Relaxed structures from a DFT study of these cases:
- Ag in place of one Mo atom in the top plane of the stepped Mo(321) surface
- Ag in place of one Mo atom 0.7 Å below the stepped Mo(321) surface
- Ag in place of one Mo atom 2.3 Å below the stepped Mo(321) surface
- Ag in place of one Mo atom 4.0 Å below the stepped Mo(321) surface

They can include metastable forms, forms that only their symmetry keeps from distorting, and reference structures, such as a clean host or a free molecule. Many lattices were held, and may come from another functional. Learned potentials proposed many of the starting structures, and made any amorphous part.

A slab (39 Mo atoms), relaxed in rev-vdW-DF2 with the first 12 atoms held:
39
Lattice="8.1806 0 0 -3.6358 6.802 0 0 0 23.6" pbc="T T F"
Mo 0.909 1.943 5.5
Mo 3.636 1.943 5.5
Mo 6.363 1.943 5.5
Mo 0 4.373 6.341
Mo 2.727 4.373 6.341
Mo 5.454 4.373 6.341
Mo 0 0 7.183
Mo 2.727 0 7.183
Mo 5.454 0 7.183
Mo -0.909 2.429 8.025
Mo 1.818 2.429 8.025
Mo 4.545 2.429 8.025
Mo -1.852 4.845 8.808
Mo 0.875 4.845 8.808
Mo 3.602 4.845 8.808
Mo 0.881 0.467 9.68
Mo 3.608 0.467 9.68
Mo 6.335 0.467 9.68
Mo -0.016 2.907 10.522
Mo 2.711 2.907 10.522
Mo 5.438 2.907 10.522
Mo -0.902 5.336 11.377
Mo 1.825 5.336 11.377
Mo 4.551 5.336 11.377
Mo 1.822 0.958 12.226
Mo 4.549 0.958 12.226
Mo 7.276 0.958 12.226
Mo 0.907 3.389 13.054
Mo 3.634 3.389 13.054
Mo 6.361 3.389 13.054
Mo -2.759 5.812 13.924
Mo -0.032 5.812 13.924
Mo 2.694 5.812 13.924
Mo -0.079 1.427 14.636
Mo 2.648 1.427 14.636
Mo 5.375 1.427 14.636
Mo -0.955 3.84 15.38
Mo 1.771 3.84 15.38
Mo 4.498 3.84 15.38

A slab (1 Ag and 38 Mo atoms), relaxed in rev-vdW-DF2 with the first 12 atoms held:
39
Lattice="8.1806 0 0 -3.6358 6.802 0 0 0 23.6" pbc="T T F"
Mo 0.909 1.943 5.5
Mo 3.636 1.943 5.5
Mo 6.363 1.943 5.5
Mo 0 4.373 6.341
Mo 2.727 4.373 6.341
Mo 5.454 4.373 6.341
Mo 0 0 7.183
Mo 2.727 0 7.183
Mo 5.454 0 7.183
Mo -0.909 2.429 8.025
Mo 1.818 2.429 8.025
Mo 4.545 2.429 8.025
Mo -1.849 4.842 8.817
Mo 0.874 4.846 8.807
Mo 3.608 4.838 8.805
Mo 0.881 0.466 9.676
Mo 3.609 0.469 9.685
Mo 6.332 0.467 9.688
Mo -0.012 2.906 10.52
Mo 2.713 2.909 10.527
Mo 5.448 2.907 10.534
Mo -0.907 5.339 11.39
Mo 1.825 5.34 11.365
Mo 4.55 5.344 11.375
Mo 7.288 0.95 12.237
Mo 1.823 0.961 12.219
Mo 4.55 0.957 12.221
Mo 3.623 3.39 13.032
Mo 6.355 3.37 13.034
Mo 0.88 3.394 13.066
Mo -2.772 5.774 13.913
Mo 2.694 5.825 13.911
Mo -0.008 5.856 13.88
Mo -0.035 1.397 14.604
Mo 2.663 1.427 14.624
Mo 5.4 1.476 14.628
Mo 1.859 3.815 15.37
Mo 4.354 3.868 15.387
Ag -1.037 3.887 15.714

A slab (1 Ag and 38 Mo atoms), relaxed in rev-vdW-DF2 with the first 12 atoms held:
39
Lattice="8.1806 0 0 -3.6358 6.802 0 0 0 23.6" pbc="T T F"
Mo 0.909 1.943 5.5
Mo 3.636 1.943 5.5
Mo 6.363 1.943 5.5
Mo 0 4.373 6.341
Mo 2.727 4.373 6.341
Mo 5.454 4.373 6.341
Mo 0 0 7.183
Mo 2.727 0 7.183
Mo 5.454 0 7.183
Mo -0.909 2.429 8.025
Mo 1.818 2.429 8.025
Mo 4.545 2.429 8.025
Mo -1.85 4.845 8.801
Mo 0.878 4.848 8.812
Mo 3.598 4.852 8.815
Mo 0.884 0.465 9.676
Mo 3.613 0.466 9.688
Mo 6.343 0.475 9.687
Mo -0.017 2.906 10.521
Mo 2.711 2.915 10.513
Mo 5.439 2.914 10.519
Mo -0.902 5.334 11.366
Mo 1.82 5.338 11.389
Mo 4.551 5.339 11.365
Mo 1.815 0.975 12.228
Mo 4.555 0.975 12.216
Mo 7.289 0.951 12.229
Mo 3.631 3.414 13.03
Mo -1.798 3.367 13.05
Mo 0.91 3.385 13.061
Mo -2.728 5.781 13.871
Mo -0.046 5.845 13.918
Mo 2.685 5.846 13.924
Mo 2.704 1.411 14.624
Mo 5.297 1.486 14.626
Ag -0.114 1.303 15.074
Mo 1.778 3.794 15.343
Mo 4.491 3.884 15.362
Mo -1.003 3.989 15.365

A slab (1 Ag and 38 Mo atoms), relaxed in rev-vdW-DF2 with the first 12 atoms held:
39
Lattice="8.1806 0 0 -3.6358 6.802 0 0 0 23.6" pbc="T T F"
Mo 0.909 1.943 5.5
Mo 3.636 1.943 5.5
Mo 6.363 1.943 5.5
Mo 0 4.373 6.341
Mo 2.727 4.373 6.341
Mo 5.454 4.373 6.341
Mo 0 0 7.183
Mo 2.727 0 7.183
Mo 5.454 0 7.183
Mo -0.909 2.429 8.025
Mo 1.818 2.429 8.025
Mo 4.545 2.429 8.025
Mo -1.849 4.849 8.811
Mo 0.881 4.847 8.801
Mo 3.603 4.851 8.81
Mo 0.879 0.472 9.677
Mo 3.61 0.469 9.671
Mo 6.342 0.457 9.691
Mo -0.013 2.915 10.541
Mo 2.715 2.905 10.515
Mo 5.422 2.9 10.473
Mo -0.875 5.399 11.335
Mo 1.828 5.345 11.381
Mo 4.566 5.321 11.403
Mo 1.841 0.949 12.235
Mo 7.303 0.932 12.219
Mo 4.572 1.001 12.252
Ag -1.808 3.415 13.017
Mo 0.963 3.394 13.037
Mo 3.606 3.398 13.078
Mo -0.033 5.764 13.942
Mo 2.695 5.843 13.949
Mo -2.788 5.851 13.959
Mo -0.112 1.546 14.611
Mo 2.66 1.388 14.66
Mo 5.315 1.391 14.683
Mo 4.488 3.852 15.344
Mo 1.751 3.839 15.437
Mo -0.744 3.921 15.55

A slab (1 Ag and 38 Mo atoms), relaxed in rev-vdW-DF2 with the first 12 atoms held:
39
Lattice="8.1806 0 0 -3.6358 6.802 0 0 0 23.6" pbc="T T F"
Mo 0.909 1.943 5.5
Mo 3.636 1.943 5.5
Mo 6.363 1.943 5.5
Mo 0 4.373 6.341
Mo 2.727 4.373 6.341
Mo 5.454 4.373 6.341
Mo 0 0 7.183
Mo 2.727 0 7.183
Mo 5.454 0 7.183
Mo -0.909 2.429 8.025
Mo 1.818 2.429 8.025
Mo 4.545 2.429 8.025
Mo 0.87 4.84 8.808
Mo 3.586 4.832 8.783
Mo -1.862 4.851 8.832
Mo 6.349 0.44 9.701
Mo 0.906 0.518 9.656
Mo 3.606 0.47 9.673
Mo -0.019 2.904 10.521
Mo 2.725 2.931 10.545
Mo 5.444 2.86 10.501
Mo -0.85 5.337 11.383
Mo 1.766 5.345 11.385
Ag 4.56 5.342 11.398
Mo 1.794 0.926 12.226
Mo 4.541 0.957 12.242
Mo 7.249 1.015 12.259
Mo 6.338 3.428 13.043
Mo 3.605 3.342 13.088
Mo 0.897 3.395 13.072
Mo 2.697 5.81 13.898
Mo -0.038 5.82 13.961
Mo -2.723 5.861 14.006
Mo -0.081 1.456 14.645
Mo 2.644 1.431 14.667
Mo 5.362 1.425 14.66
Mo -0.997 3.844 15.386
Mo 4.503 3.841 15.383
Mo 1.785 3.86 15.384
